Relaxed point defects in NbCu3Te2S2 (Cmm2)

Each is one defect in a periodic cell, named by the atoms that it adds and removes. Nearby atoms may have rearranged, and its site needn't be the most stable one. Unless it was free, the lattice is the bulk crystal's, which may come from another functional.

One interstitial H atom (Cu18HNb6S12Te12, charge +1), loosely relaxed in r2SCAN+rVV10:
49
Lattice="0 8.2003 -5.6388 0 -8.2003 -5.6388 -11.8741 4.1002 0" pbc="T T T"
Te -5.723 0.01 -9.751
Te -2.192 -0.039 -9.786
Te -9.695 4.05 -9.766
Te -6.136 4.094 -9.782
Cu -0.028 -0.104 -8.404
Cu -7.916 -0.047 -8.377
Cu -3.956 4.11 -8.39
S -11.63 5.959 -7.122
S -3.947 -2.23 -7
S -7.9 -1.922 -6.973
S -7.914 1.858 -6.99
S -11.854 2.182 -6.96
S -4.013 2.202 -6.979
S -3.954 6.002 -7.005
S -7.872 6.295 -6.968
H -0.848 2.596 -6.69
Cu -1.987 -6.181 -5.767
Cu -5.915 -2.053 -5.764
Cu -1.962 -2.107 -5.785
Cu -9.881 2.008 -5.751
Cu -1.976 6.124 -5.779
Cu -9.892 10.207 -5.752
Cu -9.879 -2.089 -5.744
Cu -5.962 2.051 -5.726
Cu -9.811 6.107 -5.705
Cu -5.907 6.176 -5.745
Nb -3.957 -4.12 -5.634
Nb -7.901 -0.025 -5.622
Nb -11.844 4.067 -5.618
Nb -3.981 4.123 -5.64
Nb -7.895 8.198 -5.617
Nb -11.87 12.274 -5.625
Cu -2.27 1.96 -5.521
Te -1.771 -4.143 -4.136
Te -2.136 -0.127 -4.11
Te -10.088 -0.031 -4.135
Te -5.727 -0.014 -4.122
Te -9.675 4.04 -4.134
Te -6.145 4.117 -4.129
Te -1.78 4.071 -4.131
Te -10.089 8.155 -4.123
Cu -7.919 -0.026 -2.739
Cu -11.832 4.084 -2.739
Cu -3.961 4.082 -2.748
S -3.957 2.188 -1.356
S -7.916 1.873 -1.349
S -11.86 2.185 -1.348
S -11.865 5.962 -1.342
Cu -5.933 2.044 -0.123

One interstitial H atom (Cu18HNb6S12Te12, charge -1), loosely relaxed in r2SCAN+rVV10:
49
Lattice="0 8.2003 -5.6388 0 -8.2003 -5.6388 -11.8741 4.1002 0" pbc="T T T"
Nb -11.831 4.092 -11.271
Te -2.147 -0.013 -9.791
Te -9.668 4.085 -9.772
Te -6.119 4.107 -9.798
Te -5.69 0.051 -9.624
Cu -7.911 0.005 -8.426
Cu -11.852 4.106 -8.381
Cu -3.935 4.094 -8.414
S -3.837 6 -7.051
S -3.946 -2.203 -7.006
S -7.912 -1.89 -6.986
S -7.952 1.908 -6.997
S -0.011 1.895 -6.983
S -11.871 2.222 -6.977
S -3.953 2.225 -6.991
S -8.022 6.218 -7.041
H -6.218 7.99 -6.665
Cu -5.794 6.271 -5.911
Cu -1.964 -6.161 -5.778
Cu -9.874 -2.065 -5.756
Cu -5.923 -2.038 -5.777
Cu -1.981 -2.033 -5.754
Cu -5.959 2.097 -5.787
Cu -1.991 2.053 -5.752
Cu -1.905 6.133 -5.764
Cu -9.883 6.196 -5.755
Nb -3.943 -4.096 -5.652
Nb -7.917 0.015 -5.651
Cu -9.897 2.049 -5.738
Nb -3.942 4.136 -5.655
Nb -7.762 8.158 -5.709
Cu -9.817 10.191 -5.74
Nb -11.869 4.116 -5.621
Te -1.758 -4.111 -4.165
Te -5.745 0.031 -4.174
Te -6.128 4.188 -4.202
Te -10.093 -0.017 -4.146
Te -2.173 0.004 -4.119
Te -9.681 4.107 -4.147
Te -1.768 4.096 -4.141
Te -10.093 8.195 -4.112
Cu -7.924 -0.03 -2.774
Cu -3.961 4.111 -2.768
Cu -11.845 4.089 -2.75
S -7.914 1.916 -1.374
S -11.812 2.202 -1.35
S -3.938 2.21 -1.367
S -11.855 5.978 -1.357
Cu -5.898 2.048 -0.116

One interstitial H atom (Cu18HNb6S12Te12, atomic moments summing to 0.7 μB), loosely relaxed in r2SCAN+rVV10:
49
Lattice="0 8.2003 -5.6388 0 -8.2003 -5.6388 -11.8741 4.1002 0" pbc="T T T"
Te -2.154 -0.007 -9.802
Te -9.67 4.093 -9.78
Te -6.13 4.127 -9.795
Te -5.72 0.091 -9.6
Cu -7.953 -0.003 -8.385
Cu -11.857 4.099 -8.391
Cu -3.939 4.086 -8.426
S -3.834 5.992 -7.06
S -3.946 -2.191 -7.011
S -7.903 -1.891 -6.975
S -7.942 1.909 -7.002
S -0.02 1.893 -6.999
S -11.869 2.216 -6.988
S -3.953 2.222 -6.999
S -8.021 6.242 -7.046
H -6.082 7.816 -6.506
Cu -5.797 6.303 -5.893
Cu -1.98 -6.164 -5.796
Cu -9.877 -2.055 -5.761
Cu -5.911 -2.022 -5.769
Cu -1.978 -2.036 -5.765
Cu -9.896 2.05 -5.75
Cu -1.992 2.048 -5.757
Cu -5.952 2.104 -5.787
Cu -1.903 6.137 -5.763
Cu -9.905 6.173 -5.783
Nb -3.949 -4.087 -5.66
Nb -3.921 4.13 -5.668
Nb -7.802 8.155 -5.677
Cu -9.829 10.21 -5.745
Nb -11.837 -4.1 -5.643
Nb -7.912 0.02 -5.641
Nb -11.871 4.11 -5.634
Te -1.765 -4.115 -4.178
Te -5.73 0.045 -4.155
Te -9.682 4.107 -4.156
Te -6.123 4.216 -4.22
Te -10.075 8.182 -4.156
Te -10.097 -0.008 -4.148
Te -2.169 0 -4.129
Te -1.766 4.09 -4.143
Cu -7.927 -0.032 -2.766
Cu -11.847 4.095 -2.755
Cu -3.964 4.127 -2.773
S -7.891 1.877 -1.358
S -11.811 2.206 -1.358
S -3.958 2.219 -1.378
S -11.859 5.987 -1.365
Cu -5.912 2.06 -0.102
